Relaxed structures from a DFT study of SiF adsorbed on Si/Ti-terminated Ti5Si3(0001)

They can include metastable forms and reference structures, such as a clean host or a free molecule. Learned potentials proposed many of the starting structures, and made any amorphous part.

A slab (FSi37Ti54, net moment 2.4 μB), relaxed in rev-vdW-DF2 with the first 48 atoms held:
92
Lattice="12.894 0 0 -6.447 11.1665 0 0 0 25" pbc="T T F"
Si 6.447 0.807 6
Si 2.525 1.458 6
Si 10.369 1.458 6
Ti 0 1.858 6
Ti 4.838 2.793 6
Ti 8.056 2.793 6
Si 0 4.529 6
Si 3.922 5.18 6
Si 8.972 5.18 6
Ti 6.447 5.58 6
Ti -1.609 6.515 6
Ti 1.609 6.515 6
Si 6.447 8.251 6
Si -2.525 8.902 6
Si 2.525 8.902 6
Ti 0 9.303 6
Ti -4.838 10.237 6
Ti 4.838 10.237 6
Ti 4.298 0 7.276
Ti 8.596 0 7.276
Ti -2.149 3.722 7.276
Ti 2.149 3.722 7.276
Ti -4.298 7.444 7.276
Ti 4.298 7.444 7.276
Ti 1.609 0.929 8.552
Ti 11.285 0.929 8.552
Ti 6.447 1.864 8.552
Si 3.922 2.264 8.552
Si 8.972 2.264 8.552
Si 0 2.915 8.552
Ti 4.838 4.651 8.552
Ti 8.056 4.651 8.552
Ti 0 5.586 8.552
Si -2.525 5.987 8.552
Si 2.525 5.987 8.552
Si 6.447 6.637 8.552
Ti -1.609 8.373 8.552
Ti 1.609 8.373 8.552
Ti 6.447 9.308 8.552
Si -3.922 9.709 8.552
Si 3.922 9.709 8.552
Si 0 10.36 8.552
Ti 4.298 0 9.829
Ti 8.596 0 9.829
Ti -2.149 3.722 9.829
Ti 2.149 3.722 9.829
Ti -4.298 7.444 9.829
Ti 4.298 7.444 9.829
Ti 0 1.828 11.019
Ti -4.872 10.253 11.042
Ti 4.872 10.254 11.042
Si 6.447 0.78 11.081
Si 2.553 1.473 11.11
Si 10.339 1.474 11.111
Ti 4.864 2.809 11.082
Ti 8.028 2.809 11.08
Si 0 4.484 11.116
Si 3.899 5.193 11.078
Si 8.994 5.192 11.077
Ti 6.447 5.536 11.071
Ti -1.584 6.532 11.09
Ti 1.584 6.532 11.088
Si 6.447 8.209 11.133
Si -2.567 8.928 11.122
Si 2.567 8.928 11.122
Ti 0 9.269 11.085
Ti 4.328 0.025 12.535
Ti 8.565 0.023 12.535
Ti 2.183 3.745 12.534
Ti 10.712 3.748 12.534
Ti 4.293 7.409 12.54
Ti 8.602 7.408 12.54
Ti 1.577 0.91 13.515
Ti 11.317 0.911 13.515
Ti 6.447 1.842 13.473
Ti 4.81 4.658 13.47
Ti 8.084 4.658 13.471
Ti 0 5.585 13.475
Ti -1.607 8.372 13.482
Ti 1.606 8.371 13.481
Si 0 2.924 13.556
Ti 6.447 9.277 13.595
Si -3.894 9.707 13.573
Si 3.894 9.708 13.573
Si 3.955 2.284 13.685
Si 8.94 2.284 13.681
Si -2.483 6.009 13.713
Si 2.483 6.008 13.71
Si 6.447 6.571 13.656
Si 0 10.317 13.699
Si 0.001 0.022 15.292
F 6.443 9.455 15.679

A slab (FSi37Ti54, net moment 3 μB), relaxed in rev-vdW-DF2 with the first 48 atoms held:
92
Lattice="12.894 0 0 -6.447 11.1665 0 0 0 25" pbc="T T F"
Si 6.447 0.807 6
Si 2.525 1.458 6
Si 10.369 1.458 6
Ti 0 1.858 6
Ti 4.838 2.793 6
Ti 8.056 2.793 6
Si 0 4.529 6
Si 3.922 5.18 6
Si 8.972 5.18 6
Ti 6.447 5.58 6
Ti -1.609 6.515 6
Ti 1.609 6.515 6
Si 6.447 8.251 6
Si -2.525 8.902 6
Si 2.525 8.902 6
Ti 0 9.303 6
Ti -4.838 10.237 6
Ti 4.838 10.237 6
Ti 4.298 0 7.276
Ti 8.596 0 7.276
Ti -2.149 3.722 7.276
Ti 2.149 3.722 7.276
Ti -4.298 7.444 7.276
Ti 4.298 7.444 7.276
Ti 1.609 0.929 8.552
Ti 11.285 0.929 8.552
Ti 6.447 1.864 8.552
Si 3.922 2.264 8.552
Si 8.972 2.264 8.552
Si 0 2.915 8.552
Ti 4.838 4.651 8.552
Ti 8.056 4.651 8.552
Ti 0 5.586 8.552
Si -2.525 5.987 8.552
Si 2.525 5.987 8.552
Si 6.447 6.637 8.552
Ti -1.609 8.373 8.552
Ti 1.609 8.373 8.552
Ti 6.447 9.308 8.552
Si -3.922 9.709 8.552
Si 3.922 9.709 8.552
Si 0 10.36 8.552
Ti 4.298 0 9.829
Ti 8.596 0 9.829
Ti -2.149 3.722 9.829
Ti 2.149 3.722 9.829
Ti -4.298 7.444 9.829
Ti 4.298 7.444 9.829
Ti 4.858 2.808 11.031
Ti 6.444 5.555 11.031
Si 6.441 0.773 11.078
Si 2.561 1.473 11.117
Si 10.341 1.474 11.091
Ti 0.005 1.816 11.085
Ti 8.007 2.821 11.147
Si -0.006 4.486 11.107
Si 3.893 5.197 11.145
Si 8.998 5.201 11.078
Ti -1.577 6.52 11.073
Ti 1.582 6.531 11.082
Si 6.452 8.212 11.118
Si -2.528 8.904 11.059
Si 2.559 8.928 11.107
Ti 0.012 9.272 11.073
Ti -4.852 10.246 11.08
Ti 4.877 10.255 11.085
Ti 2.126 3.719 12.539
Ti -4.239 7.501 12.523
Ti 4.289 7.467 12.539
Ti -2.169 11.087 12.522
Ti 8.606 0.056 12.553
Ti 10.702 3.686 12.553
Ti 1.585 0.922 13.473
Ti 11.239 0.956 13.486
Ti 6.345 1.701 13.486
Ti 5.059 4.523 13.491
Ti 8.146 4.821 13.487
Ti 0.053 5.569 13.48
Ti 1.65 8.336 13.48
Ti -1.603 8.37 13.461
Ti 6.441 9.333 13.473
Si 3.886 2.229 13.575
Si 6.46 6.687 13.575
Si -0.017 2.881 13.674
Si -2.432 6.016 13.653
Si 2.564 5.964 13.661
Si -3.972 9.738 13.733
Si 3.944 9.741 13.674
Si 0.021 10.265 13.653
Si 8.845 2.338 13.82
Si 7.011 3.397 15.14
F 7.009 3.398 16.766

A slab (FSi37Ti54, net moment 2.9 μB), relaxed in rev-vdW-DF2 with the first 48 atoms held:
92
Lattice="12.894 0 0 -6.447 11.1665 0 0 0 25" pbc="T T F"
Si 6.447 0.807 6
Si 2.525 1.458 6
Si 10.369 1.458 6
Ti 0 1.858 6
Ti 4.838 2.793 6
Ti 8.056 2.793 6
Si 0 4.529 6
Si 3.922 5.18 6
Si 8.972 5.18 6
Ti 6.447 5.58 6
Ti -1.609 6.515 6
Ti 1.609 6.515 6
Si 6.447 8.251 6
Si -2.525 8.902 6
Si 2.525 8.902 6
Ti 0 9.303 6
Ti -4.838 10.237 6
Ti 4.838 10.237 6
Ti 4.298 0 7.276
Ti 8.596 0 7.276
Ti -2.149 3.722 7.276
Ti 2.149 3.722 7.276
Ti -4.298 7.444 7.276
Ti 4.298 7.444 7.276
Ti 1.609 0.929 8.552
Ti 11.285 0.929 8.552
Ti 6.447 1.864 8.552
Si 3.922 2.264 8.552
Si 8.972 2.264 8.552
Si 0 2.915 8.552
Ti 4.838 4.651 8.552
Ti 8.056 4.651 8.552
Ti 0 5.586 8.552
Si -2.525 5.987 8.552
Si 2.525 5.987 8.552
Si 6.447 6.637 8.552
Ti -1.609 8.373 8.552
Ti 1.609 8.373 8.552
Ti 6.447 9.308 8.552
Si -3.922 9.709 8.552
Si 3.922 9.709 8.552
Si 0 10.36 8.552
Ti 4.298 0 9.829
Ti 8.596 0 9.829
Ti -2.149 3.722 9.829
Ti 2.149 3.722 9.829
Ti -4.298 7.444 9.829
Ti 4.298 7.444 9.829
Ti 4.857 2.808 11.031
Ti 6.443 5.556 11.03
Si 6.441 0.773 11.079
Si 2.561 1.473 11.117
Si 10.34 1.474 11.091
Ti 0.005 1.816 11.085
Ti 8.007 2.821 11.148
Si -0.006 4.486 11.107
Si 3.893 5.197 11.144
Si 8.998 5.202 11.078
Ti -1.577 6.521 11.073
Ti 1.581 6.532 11.082
Si 6.452 8.212 11.118
Si -2.528 8.904 11.059
Si 2.559 8.929 11.107
Ti 0.011 9.273 11.073
Ti -4.852 10.246 11.08
Ti 4.877 10.255 11.085
Ti 2.125 3.719 12.539
Ti -4.239 7.502 12.523
Ti 4.289 7.467 12.539
Ti -2.169 11.088 12.522
Ti 8.606 0.056 12.552
Ti 10.702 3.685 12.552
Ti 1.585 0.922 13.473
Ti 11.237 0.956 13.486
Ti 6.345 1.703 13.487
Ti 5.059 4.524 13.49
Ti 8.145 4.821 13.487
Ti 0.053 5.569 13.481
Ti 1.65 8.336 13.48
Ti -1.604 8.37 13.461
Ti 6.441 9.333 13.474
Si 3.885 2.229 13.575
Si 6.459 6.687 13.575
Si -0.017 2.88 13.675
Si -2.432 6.016 13.653
Si 2.563 5.964 13.66
Si -3.973 9.738 13.734
Si 3.944 9.741 13.675
Si 0.021 10.265 13.653
Si 8.843 2.339 13.822
Si 7.007 3.399 15.141
F 7.001 3.409 16.766

A slab (FSi37Ti54, net moment 2 μB), relaxed in rev-vdW-DF2 with the first 48 atoms held:
92
Lattice="12.894 0 0 -6.447 11.1665 0 0 0 25" pbc="T T F"
Si 6.447 0.807 6
Si 2.525 1.458 6
Si 10.369 1.458 6
Ti 0 1.858 6
Ti 4.838 2.793 6
Ti 8.056 2.793 6
Si 0 4.529 6
Si 3.922 5.18 6
Si 8.972 5.18 6
Ti 6.447 5.58 6
Ti -1.609 6.515 6
Ti 1.609 6.515 6
Si 6.447 8.251 6
Si -2.525 8.902 6
Si 2.525 8.902 6
Ti 0 9.303 6
Ti -4.838 10.237 6
Ti 4.838 10.237 6
Ti 4.298 0 7.276
Ti 8.596 0 7.276
Ti -2.149 3.722 7.276
Ti 2.149 3.722 7.276
Ti -4.298 7.444 7.276
Ti 4.298 7.444 7.276
Ti 1.609 0.929 8.552
Ti 11.285 0.929 8.552
Ti 6.447 1.864 8.552
Si 3.922 2.264 8.552
Si 8.972 2.264 8.552
Si 0 2.915 8.552
Ti 4.838 4.651 8.552
Ti 8.056 4.651 8.552
Ti 0 5.586 8.552
Si -2.525 5.987 8.552
Si 2.525 5.987 8.552
Si 6.447 6.637 8.552
Ti -1.609 8.373 8.552
Ti 1.609 8.373 8.552
Ti 6.447 9.308 8.552
Si -3.922 9.709 8.552
Si 3.922 9.709 8.552
Si 0 10.36 8.552
Ti 4.298 0 9.829
Ti 8.596 0 9.829
Ti -2.149 3.722 9.829
Ti 2.149 3.722 9.829
Ti -4.298 7.444 9.829
Ti 4.298 7.444 9.829
Ti 8.035 2.809 11.03
Ti 6.45 5.556 11.03
Si 6.453 0.772 11.08
Si 2.552 1.474 11.09
Si 10.332 1.474 11.118
Ti -0.005 1.816 11.085
Ti 4.887 2.821 11.148
Si 0.006 4.485 11.107
Si 3.896 5.202 11.079
Si 9 5.197 11.142
Ti -1.581 6.532 11.084
Ti 1.577 6.52 11.071
Si 6.442 8.212 11.119
Si -2.56 8.929 11.107
Si 2.527 8.903 11.059
Ti -0.012 9.271 11.072
Ti 4.852 10.247 11.082
Ti -4.876 10.254 11.084
Ti -2.126 3.723 12.539
Ti -4.287 7.465 12.539
Ti 4.239 7.505 12.522
Ti 2.172 11.086 12.522
Ti 4.286 0.059 12.553
Ti 2.194 3.684 12.553
Ti 11.309 0.923 13.473
Ti 1.654 0.956 13.485
Ti 6.549 1.703 13.487
Ti 7.837 4.526 13.491
Ti 4.749 4.821 13.487
Ti -0.051 5.569 13.481
Ti -1.651 8.339 13.481
Ti 1.602 8.37 13.461
Ti 6.454 9.334 13.474
Si 9.009 2.229 13.572
Si 2.434 6.016 13.649
Si 6.434 6.688 13.573
Si -0.021 10.267 13.649
Si 0.016 2.882 13.673
Si -2.559 5.967 13.665
Si -3.943 9.741 13.674
Si 3.975 9.739 13.739
Si 4.052 2.34 13.823
Si 5.892 3.402 15.141
F 5.895 3.406 16.767

A slab (FSi37Ti54, net moment 2 μB), relaxed in rev-vdW-DF2 with the first 48 atoms held:
92
Lattice="12.894 0 0 -6.447 11.1665 0 0 0 25" pbc="T T F"
Si 6.447 0.807 6
Si 2.525 1.458 6
Si 10.369 1.458 6
Ti 0 1.858 6
Ti 4.838 2.793 6
Ti 8.056 2.793 6
Si 0 4.529 6
Si 3.922 5.18 6
Si 8.972 5.18 6
Ti 6.447 5.58 6
Ti -1.609 6.515 6
Ti 1.609 6.515 6
Si 6.447 8.251 6
Si -2.525 8.902 6
Si 2.525 8.902 6
Ti 0 9.303 6
Ti -4.838 10.237 6
Ti 4.838 10.237 6
Ti 4.298 0 7.276
Ti 8.596 0 7.276
Ti -2.149 3.722 7.276
Ti 2.149 3.722 7.276
Ti -4.298 7.444 7.276
Ti 4.298 7.444 7.276
Ti 1.609 0.929 8.552
Ti 11.285 0.929 8.552
Ti 6.447 1.864 8.552
Si 3.922 2.264 8.552
Si 8.972 2.264 8.552
Si 0 2.915 8.552
Ti 4.838 4.651 8.552
Ti 8.056 4.651 8.552
Ti 0 5.586 8.552
Si -2.525 5.987 8.552
Si 2.525 5.987 8.552
Si 6.447 6.637 8.552
Ti -1.609 8.373 8.552
Ti 1.609 8.373 8.552
Ti 6.447 9.308 8.552
Si -3.922 9.709 8.552
Si 3.922 9.709 8.552
Si 0 10.36 8.552
Ti 4.298 0 9.829
Ti 8.596 0 9.829
Ti -2.149 3.722 9.829
Ti 2.149 3.722 9.829
Ti -4.298 7.444 9.829
Ti 4.298 7.444 9.829
Ti 4.857 2.808 11.031
Ti 6.443 5.556 11.03
Si 6.441 0.773 11.079
Si 2.561 1.473 11.118
Si 10.34 1.474 11.091
Ti 0.005 1.816 11.085
Ti 8.007 2.821 11.148
Si -0.006 4.486 11.107
Si 3.893 5.197 11.144
Si 8.998 5.202 11.078
Ti -1.577 6.52 11.072
Ti 1.581 6.532 11.082
Si 6.452 8.212 11.118
Si -2.528 8.904 11.059
Si 2.559 8.929 11.107
Ti 0.011 9.273 11.073
Ti -4.852 10.246 11.081
Ti 4.877 10.255 11.085
Ti 2.124 3.719 12.539
Ti -4.239 7.502 12.522
Ti 4.288 7.467 12.539
Ti -2.17 11.087 12.522
Ti 8.607 0.056 12.552
Ti 10.702 3.685 12.552
Ti 1.585 0.922 13.474
Ti 11.238 0.956 13.485
Ti 6.345 1.702 13.487
Ti 5.056 4.525 13.491
Ti 8.145 4.821 13.487
Ti 0.052 5.568 13.481
Ti 1.651 8.337 13.481
Ti -1.603 8.37 13.461
Ti 6.441 9.333 13.473
Si 3.886 2.229 13.574
Si 6.459 6.687 13.574
Si -0.017 2.88 13.675
Si -2.432 6.016 13.652
Si 2.563 5.965 13.66
Si -3.973 9.738 13.735
Si 3.945 9.741 13.675
Si 0.021 10.265 13.652
Si 8.842 2.339 13.821
Si 7.004 3.401 15.14
F 7 3.402 16.766
